Relaxed crystal structures

CaOsBH (P4/nmm), relaxed in r2SCAN:
{"group": "P4/nmm", "origin": 2, "cell": {"a": 3.99, "c": 7.524}, "sites": [["Ca", "2c", 0.25, 0.25, 0.3305], ["Os", "2a", 0.75, 0.25, 0], ["B", "2c", 0.25, 0.25, 0.9164], ["H", "2b", 0.75, 0.25, 0.5]]}

UOs3B2 (P6/mmm), relaxed in r2SCAN:
{"group": "P6/mmm", "cell": {"a": 5.529, "c": 2.984}, "sites": [["U", "1a", 0, 0, 0], ["Os", "3g", 0.5, 0, 0.5], ["B", "2c", "1/3", "2/3", 0]]}

U2Os6B (Fm-3m), relaxed in r2SCAN:
{"group": "Fm-3m", "cell": {"a": 8.164}, "sites": [["U", "8c", 0.25, 0.25, 0.25], ["Os", "24e", 0.2567, 0, 0], ["B", "4a", 0, 0, 0]]}

U2Os4Ir2B (I4/mmm), relaxed in r2SCAN:
{"group": "I4/mmm", "cell": {"a": 5.828, "c": 8.089}, "sites": [["U", "4d", 0, 0.5, 0.25], ["Os", "8h", 0.256, 0.256, 0], ["Ir", "4e", 0, 0, 0.2595], ["B", "2a", 0, 0, 0]]}

Pa2Os2Ir4B (I4/mmm), relaxed in r2SCAN:
{"group": "I4/mmm", "cell": {"a": 5.803, "c": 8.384}, "sites": [["Pa", "4d", 0, 0.5, 0.25], ["Ir", "8h", 0.2578, 0.2578, 0], ["Os", "4e", 0, 0, 0.2544], ["B", "2a", 0, 0, 0]]}

PaOsB4 (Cmmm), relaxed in r2SCAN:
{"group": "Cmmm", "cell": {"a": 7.36, "b": 9.445, "c": 3.596}, "sites": [["Pa", "4i", 0, 0.2998, 0], ["Os", "4g", 0.1913, 0, 0], ["B", "4h", 0.3789, 0, 0.5], ["B", "4j", 0, 0.0912, 0.5], ["B", "8q", 0.2223, 0.1588, 0.5]]}

TiNbOsB2 (Pnnm), relaxed in r2SCAN:
{"group": "Pnnm", "cell": {"a": 5.833, "b": 5.87, "c": 6.719}, "sites": [["Nb", "4g", 0.1856, 0.6678, 0], ["Ti", "4g", 0.33, 0.1813, 0], ["Os", "4e", 0, 0, 0.2265], ["B", "8h", 0.3878, 0.8872, 0.2474]]}

PaOs2IrB2 (Cmmm), relaxed in PBEsol:
{"group": "Cmmm", "cell": {"a": 5.607, "b": 9.47, "c": 2.967}, "sites": [["Pa", "2a", 0, 0, 0], ["Ir", "2c", 0.5, 0, 0.5], ["Os", "4f", 0.25, 0.25, 0.5], ["B", "4i", 0, 0.3284, 0]]}

PaOs4B4 (P42/n), relaxed in r2SCAN:
{"group": "P4_2/n", "origin": 2, "cell": {"a": 7.515, "c": 3.998}, "sites": [["Pa", "2a", 0.25, 0.25, 0.25], ["Os", "8g", 0.6421, 0.1008, 0.1366], ["B", "8g", 0.5303, 0.0872, 0.6365]]}

PaOs4B4 (P42/n), relaxed in PBEsol:
{"group": "P4_2/n", "origin": 2, "cell": {"a": 7.474, "c": 3.99}, "sites": [["Pa", "2a", 0.25, 0.25, 0.25], ["Os", "8g", 0.641, 0.1023, 0.1361], ["B", "8g", 0.5302, 0.0876, 0.6359]]}

PaRu2Os2B4 (P42), relaxed in r2SCAN:
{"group": "P4_2", "cell": {"a": 7.465, "c": 4.004}, "sites": [["Pa", "2c", 0.5, 0, 0.25], ["Os", "4d", 0.8911, 0.8516, 0.1533], ["Ru", "4d", 0.6095, 0.6476, 0.8775], ["B", "4d", 0.7785, 0.8368, 0.6529], ["B", "4d", 0.7114, 0.6639, 0.3778]]}

PaOs2B2 (Fddd), relaxed in PBEsol:
{"group": "Fddd", "origin": 2, "cell": {"a": 6.621, "b": 8.813, "c": 9.796}, "sites": [["Pa", "8a", 0.125, 0.125, 0.125], ["Os", "16g", 0.125, 0.125, 0.4862], ["B", "16f", 0.125, 0.4349, 0.125]]}
